Relaxed structures: amorphous Hf62Al30Ta8 oxide

A learned potential made each cell by melting and quenching, and DFT then relaxed it at 0 K.

A cell of the glass, with its volume free (Al11Hf22O68Ta3), relaxed in r2SCAN+rVV10:
104
Lattice="10.7753 0 0 0 10.7753 0 0 0 10.7753" pbc="T T T"
O 8.488 0.572 0.074
O 5.373 1.157 0.111
O 8.945 3.197 0.108
Hf 9.023 6.863 0.272
O 2.745 10.546 0.267
O 6.067 3.8 0.398
O 10.034 8.832 0.484
O 7.515 8.387 0.617
O 4.371 8.085 0.94
Al 8.561 9.802 0.889
Hf 1.667 4.865 0.972
O 3.676 4.972 0.967
O 0.003 6.04 1.027
O 3.128 1.977 1.33
O 0.373 0.87 1.393
O 5.942 6.119 1.453
Hf 0.805 8.073 1.727
O 8.436 5.569 1.762
Al 2.16 0.513 2.035
O 7.181 2.208 2.019
Hf 4.992 1.543 2.09
O 2.186 6.69 2.088
Hf 6.925 4.317 2.308
Hf 4.174 6.491 2.349
O 1.264 9.724 2.603
O 8.76 10.138 2.624
O 0.83 4.077 2.692
O 3.768 0.014 2.856
O 5.144 3.312 3.009
O 10.087 7.563 2.964
O 6.202 0.216 3.06
Al 10.601 0.245 3.118
Hf 9.973 5.474 3.12
Al 7.831 0.914 3.201
O 9.474 1.596 3.422
O 1.324 1.261 3.584
O 8.647 4.032 3.783
O 4.123 7.89 3.865
O 6.745 8.648 4.001
O 3.531 5.302 4.067
Hf 5.035 9.701 4.06
O 6.352 5.062 4.218
Hf 8.632 8.466 4.377
Hf 1.346 3.005 4.453
O 8.737 6.421 4.618
O 10.293 9.832 4.614
O 3.268 2.475 4.823
Al 8.988 2.59 4.828
Hf 4.767 3.872 4.914
O 0.404 5.052 4.927
O 7.572 1.431 4.982
O 1.7 7.58 5.265
Al 7.703 5.205 5.367
Hf 3.576 6.753 5.501
O 10.576 2.417 5.662
O 4.431 10.39 5.88
Hf 0.876 9.318 5.972
O 8.005 3.595 6.18
O 1.745 0.335 6.282
O 8.102 8.853 6.34
O 5.253 2.414 6.405
O 4.745 5.252 6.425
Ta 0.657 6.164 6.413
O 10.125 7.473 6.574
O 4.85 7.784 6.621
Hf 3.375 1.47 6.751
O 2.089 3.3 6.792
O 7.252 6.071 6.906
Ta 7.095 2.03 6.967
O 2.484 6.252 7.251
O 10.34 10.075 7.256
O 6.718 0.055 7.44
O 8.873 1.227 7.407
Hf 0.187 1.32 7.44
Al 8.461 10.243 7.399
Al 5.61 6.359 7.571
Hf 5.145 9.547 7.657
O 0.287 5.042 7.813
O 1.443 8.483 7.924
Hf 8.395 7.416 7.979
O 4.186 0.377 8.414
O 2.123 1.704 8.502
O 6.388 8.07 8.53
O 6.826 2.654 8.687
O 10.678 2.853 8.69
Ta 1.622 3.82 8.659
Al 2.361 7.192 8.861
O 8.707 9.267 8.874
O 3.882 8.365 9.141
O 10.01 7.141 9.248
Hf 10.767 9.134 9.236
O 5.085 5.873 9.263
O 0.111 0.351 9.408
O 3.673 3.409 9.395
O 2.012 5.562 9.686
O 7.655 6.323 9.762
Hf 3.472 1.443 10.1
Al 4.684 4.509 10.333
Hf 5.966 7.367 10.496
O 1.657 8.143 10.47
Hf 7.266 2.215 10.611
O 1.285 3.219 10.622
Hf 10.4 1.876 10.663
Al 3.236 8.949 10.682

A cell of the glass, with its volume free (Al10Hf22O64Ta2), relaxed in r2SCAN+rVV10:
98
Lattice="10.4264 0 0 0 10.4264 0 0 0 10.4264" pbc="T T T"
O 5.133 6.648 0.021
O 6.241 8.654 0.034
Hf 7.193 6.722 0.108
O 8.524 2.699 0.392
Ta 2.616 0.021 0.575
Ta 1.004 5.703 0.554
O 8.152 10.285 0.666
O 2.902 5.687 0.797
O 1.538 1.517 0.934
O 4.726 4.075 0.853
O 0.758 9.453 0.854
O 4.238 0.83 1.076
O 8.735 7.783 1.14
O 7.523 4.944 1.241
Al 9.149 4.076 1.282
Hf 4.703 8.116 1.595
O 6.321 2.285 1.732
O 0.461 4.083 1.833
Hf 8.123 1.379 1.9
O 0.835 6.805 2.097
O 3.029 9.282 2.247
O 6.49 6.957 2.268
Al 4.721 1.909 2.359
Hf 3.696 4.878 2.502
O 5.909 9.395 2.63
Hf 1.259 2.395 2.689
Hf 1.117 8.643 2.708
O 9.885 1.37 2.756
O 3.255 2.835 2.772
Hf 7.852 8.472 2.925
O 8.562 3.64 3.002
O 3.917 6.847 3.006
Hf 7.164 5.208 3.237
O 1.599 0.426 3.648
O 5.356 4.38 3.619
O 9.772 9.059 3.613
O 7.746 0.265 3.657
O 8.528 6.644 3.75
O 5.182 1.441 4.048
O 2.331 5.074 3.995
Al 6.044 10.243 4.206
O 2.085 8.212 4.535
O 0.553 2.761 4.598
Al 2.974 6.678 4.603
Hf 9.837 0.459 4.654
Al 9.16 3.457 4.698
O 6.998 8.583 4.934
Hf 2.731 10.086 5.112
O 7.407 4.116 5.174
O 10.025 4.926 5.181
O 4.693 9.477 5.172
Hf 5.426 3.17 5.349
Al 9.391 6.514 5.27
O 4.549 6.627 5.543
O 8.837 1.994 5.615
Al 5.534 8.035 5.766
Hf 1.443 4.177 5.879
O 3.559 3.769 5.98
O 0.888 10.318 5.989
O 2.283 6.09 6.246
O 7.978 6.513 6.338
O 10.128 7.689 6.348
O 8.669 10.161 6.278
O 3.205 0.888 6.659
O 6.104 1.77 6.698
Al 3.996 5.402 6.791
O 5.602 4.606 6.865
Hf 8.207 8.418 7.159
O 1.28 2.703 7.303
Hf 7.447 4.92 7.311
O 6.106 7.944 7.437
Hf 8.155 1.355 7.499
O 0.448 5.154 7.589
O 2.929 8.355 7.586
Hf 1.218 7.285 7.685
Hf 1.244 0.625 7.798
O 8.574 3.386 7.822
Hf 4.55 1.364 8.124
O 0.352 9.234 8.435
O 3.72 5.868 8.479
O 9.976 1.437 8.581
O 8.031 9.926 8.62
O 5.189 10.033 8.703
Hf 0.08 3.569 8.753
Hf 4.516 7.962 8.858
O 4.569 3.175 9.048
O 8.493 7.48 9.007
O 2.745 0.663 9.161
O 6.914 5.059 9.242
O 6.636 1.573 9.283
O 0.859 7.058 9.682
O 1.802 4.142 9.769
Al 3.619 4.599 9.818
Al 6.688 10.217 9.763
Hf 9.545 8.991 10.067
O 9.749 4.946 10.226
Hf 6.377 3.353 10.329
O 3.47 8.709 10.372

A cell of the glass, with its volume free (Al11Hf22O68Ta3), relaxed in r2SCAN+rVV10:
104
Lattice="10.8198 0 0 0 10.8198 0 0 0 10.8198" pbc="T T T"
O 5.065 7.551 0.058
Al 3.488 2.072 0.29
O 1.394 4.75 0.399
O 4.933 10.101 0.445
Hf 6.356 0.885 0.501
O 7.162 2.687 0.569
O 6.911 5.442 0.61
O 9.63 6.827 0.577
O 7.299 8.533 0.94
O 4.446 4.5 1.028
Hf 10.307 4.809 1.078
Hf 3.722 8.62 1.278
O 0.328 0.363 1.542
Al 0.304 9.39 1.53
O 4.889 2.001 1.657
O 2.484 2.553 1.7
Hf 6.249 3.843 1.807
Hf 7.875 6.859 1.822
O 3.154 6.597 1.94
O 7.556 0.308 2.009
O 10.449 3.132 1.973
Hf 2.615 4.617 2.083
O 1.73 8.633 2.112
O 9.613 8.993 2.282
Al 0.203 1.725 2.663
O 9.021 5.315 2.652
O 5.074 8.297 2.749
O 0.837 5.647 2.794
O 3.613 10.501 2.846
O 6.333 5.942 2.975
Al 1.852 7.187 3.176
Ta 8.743 10.358 3.209
Hf 3.465 1.614 3.353
O 6.977 3.448 3.703
O 9.775 1.03 3.76
Al 10.16 6.162 3.843
O 3.106 3.844 3.939
Al 5.014 6.878 3.872
O 8.372 7.208 3.949
O 1.345 1.852 3.954
Hf 5.236 9.891 3.99
O 5.401 1.148 4.162
O 7.279 9.776 4.226
O 0.443 7.548 4.257
O 3.212 7.03 4.373
Hf 7.436 5.274 4.667
O 9.657 9.584 4.992
O 5.181 5.491 5.068
O 5.781 8.052 5.099
Hf 6.64 2.196 5.35
O 9.578 5.268 5.258
O 3.139 1.424 5.456
Hf 1.826 2.992 5.595
O 1.372 4.971 5.715
Hf 8.064 8.328 5.684
Al 0.375 8.529 5.749
O 4.175 9.913 5.673
O 8.186 1.132 5.791
Hf 10.234 0.608 5.901
Hf 3.36 5.663 5.882
O 1.147 10.18 5.992
O 7.044 3.971 6.246
O 7.365 6.516 6.407
Al 2.809 10.769 6.478
O 0.19 2.341 6.639
O 9.817 7.685 6.586
O 1.508 7.324 6.701
O 3.428 3.76 6.816
Hf 10.733 5.852 6.941
Hf 5.017 8.597 6.931
O 6.974 9.498 6.951
O 5.924 1.583 7.191
O 4.041 6.888 7.324
O 9.556 10.703 7.58
O 3.057 9.329 7.744
Hf 7.698 0.454 7.869
O 3.188 0.951 7.944
O 9.203 4.912 7.938
Hf 7.253 5.176 7.87
Hf 4.427 2.613 8.17
O 8.389 2.334 8.328
O 0.828 4.375 8.35
Hf 2.327 7.575 8.598
Ta 10.055 3.087 8.736
O 5.638 4.242 8.792
O 5.32 9.28 8.809
O 6.475 6.748 9.009
O 0.41 7.079 9.005
O 8.492 8.299 9.316
O 3.131 5.907 9.486
Hf 3.733 10.426 9.452
O 0.08 1.633 9.565
Al 2.03 4.533 9.614
O 3.125 3.19 9.737
O 7.256 10.639 9.782
O 4.845 1.432 9.9
Al 10.045 7.913 10.007
Ta 6.756 8.566 9.972
Hf 5.101 5.684 10.25
O 2.76 8.753 10.225
O 9.579 3.943 10.287
Al 0.681 0.397 10.592
O 0.07 9.454 10.576
O 2.432 0.612 10.68

A cell of the glass, with its volume free (Al11Hf22O68Ta3), relaxed in r2SCAN+rVV10:
104
Lattice="10.8042 0 0 0 10.8042 0 0 0 10.8042" pbc="T T T"
O 4.277 1.665 0.148
O 10.177 5.288 0.12
O 4.572 4.763 0.22
O 7.819 8.513 0.162
Hf 2.97 0.161 0.309
Hf 0.371 8.875 0.39
Al 8.155 10.377 0.394
O 7.351 5.698 0.484
O 8.346 1.576 0.609
Al 10.27 1.365 0.673
Hf 8.553 3.977 0.715
O 9.851 10.38 0.904
O 6.462 10.556 0.918
Hf 6.109 1.767 1.004
O 3.783 9.192 0.99
O 1.216 1.076 1.125
Al 0.614 4.451 1.279
O 10.319 3.033 1.376
O 6.753 3.582 1.668
Hf 5.586 5.349 1.717
Hf 8.136 7.045 1.705
O 5.965 7.532 1.682
O 10.035 7.746 1.858
O 3.487 6.441 1.972
O 1.397 8.807 2.181
O 9.058 5.203 2.419
O 1.074 5.878 2.37
O 3.143 0.266 2.476
O 1.892 3.619 2.509
O 5.242 1.782 2.912
Hf 1.692 1.691 2.963
Hf 3.265 8.817 2.969
Al 2.716 5.144 3.051
O 4.421 4.483 3.244
O 7.993 8.702 3.24
O 5.276 9.61 3.203
O 7.026 6.194 3.446
Ta 0.387 7.388 3.379
Al 4.484 0.341 3.792
Ta 6.181 8.015 3.787
O 0.159 1.252 4.068
Al 4.688 3.005 4.056
O 4.417 7.394 4.121
Hf 8.719 4.822 4.397
O 1.996 7.821 4.402
O 3.207 2.051 4.517
O 8.021 2.923 4.56
O 10.416 6.15 4.64
O 3.261 10.067 4.7
O 2.342 5.456 4.788
O 10.421 8.751 4.768
O 5.646 0.662 5.086
Hf 8.516 9.359 5.113
O 8.367 0.516 5.256
O 10.366 3.809 5.423
Al 3.312 6.923 5.398
O 6.765 8.475 5.521
Hf 10.003 1.836 5.708
O 5.431 3.256 5.694
Ta 6.886 1.789 5.796
O 8.037 5.521 6.076
Al 2.739 1.993 6.243
Hf 0.907 5.064 6.16
O 4.384 5.882 6.312
Al 2.994 9.818 6.42
Al 0.128 8.465 6.512
O 1.065 1.694 6.639
O 2.672 3.736 6.696
O 3.602 8.181 6.778
Al 4.602 4.287 6.992
O 9.213 8.79 6.982
O 1.277 9.712 7.022
O 3.551 0.611 7.051
O 8.223 2.848 7.109
O 0.618 6.873 7.104
O 9.743 0.758 7.439
O 6.547 1.03 7.523
Hf 7.824 4.797 7.89
O 5.916 5.192 8.048
Hf 4.749 6.963 8.065
O 0.612 4.516 8.171
O 4.324 3.11 8.31
Hf 0.77 0.536 8.392
O 8.816 6.371 8.638
O 3.232 5.583 8.704
O 6.309 8.158 8.712
Hf 4.867 1.243 8.785
Hf 8.298 8.458 8.798
Hf 8.366 1.641 8.88
Hf 2.386 3.693 8.915
O 2.296 1.662 9.206
Hf 10.784 6.221 9.272
O 8.153 10.429 9.392
O 8.479 3.657 9.512
O 10.161 8.245 9.562
O 4.477 10.259 9.628
O 10.335 1.489 9.704
O 6.475 1.934 9.783
O 4.327 7.445 9.988
O 1.449 10.08 9.978
O 1.356 7.159 10.478
O 1.819 4.43 10.716
Hf 3.089 6.126 10.799
Hf 5.563 8.865 10.763

A cell of the glass, with its volume free (Al9Hf21O63Ta3), relaxed in r2SCAN+rVV10:
96
Lattice="10.447 0 0 0 10.447 0 0 0 10.447" pbc="T T T"
Ta 10.124 3.421 0.248
O 6.395 8.62 0.307
O 1.238 4.461 0.477
Al 5.981 6.779 0.716
O 0.303 1.621 1.145
O 3.008 2.527 1.185
O 6.785 0.384 1.303
Hf 8.784 0.719 1.3
O 8.437 2.754 1.331
Hf 4.75 3.6 1.282
O 6.444 4.96 1.321
O 3.813 10.148 1.262
O 4.341 6.775 1.457
Ta 2.156 0.96 1.572
O 1.726 6.608 1.792
O 9.705 4.816 1.861
Hf 2.914 8.298 1.876
O 8.576 9.053 1.975
Al 6.825 9.116 2.114
O 1.227 9.399 2.201
O 6.57 7.361 2.43
O 5.321 2.212 2.558
Hf 7.927 4.221 2.621
Al 0.548 5.73 2.754
O 4.209 4.67 3.005
O 9.134 0.582 3.269
Hf 10.003 9.071 3.33
O 2.297 1.049 3.403
Hf 5.147 6.47 3.597
O 10.016 7.022 3.551
O 3.828 8.183 3.718
O 6.261 9.847 3.715
O 7.598 2.633 4.049
O 1.432 4.773 4.025
Hf 5.963 1.421 4.211
O 6.791 5.162 4.151
O 9.162 4.687 4.413
O 0.128 2.227 4.647
Al 8.958 1.603 4.755
Hf 3.468 4.069 4.769
O 0.49 10.019 4.907
Al 0.204 3.927 5.005
Hf 8.503 6.596 5.034
Al 1.564 1.038 5.055
O 8.733 8.645 5.129
O 5.218 3.109 5.222
O 6.486 7.275 5.156
O 3.772 5.975 5.283
Al 3.348 8.754 5.334
O 2.371 2.587 5.51
O 7.844 0.582 5.695
Hf 6.694 9.257 5.697
O 2.929 10.409 5.826
Hf 7.084 3.951 5.927
O 1.92 7.916 5.867
O 5.489 0.523 6.072
O 8.708 2.784 6.373
O 4.745 8.536 6.391
O 10.163 6.97 6.484
Hf 0.091 8.968 6.542
O 0.611 4.455 6.677
O 8.114 5.529 6.744
Hf 2.13 6.171 6.827
Al 4.09 0.39 7.11
O 0.819 1.107 7.077
O 5.64 5.112 7.109
O 3.169 4.365 7.203
Hf 1.756 2.854 7.475
O 6.971 8.277 7.547
Ta 5.447 6.947 7.57
Hf 7.945 1.419 7.727
O 6.506 2.829 7.655
O 9.143 9.993 7.762
O 3.645 1.974 7.857
O 3.588 6.895 8.045
Hf 9.628 5.775 8.133
O 1.185 9.17 8.207
Hf 4.767 3.582 8.363
O 1.209 6.029 8.68
O 4.125 9.973 8.706
O 6.757 0.2 8.89
Hf 0.234 0.554 9.035
O 0.9 2.612 9.246
O 8.978 7.224 9.213
Al 2.594 9.271 9.226
O 5.926 6.591 9.349
Hf 7.938 8.865 9.299
O 9.022 1.796 9.402
O 9.152 4.399 9.463
O 3.969 4.619 9.988
O 1.891 0.183 10.127
O 5.294 2.355 10.095
Hf 5.342 0.362 10.321
Hf 2.437 5.929 10.328
O 2.69 7.963 10.315
O 9.423 9.897 10.271
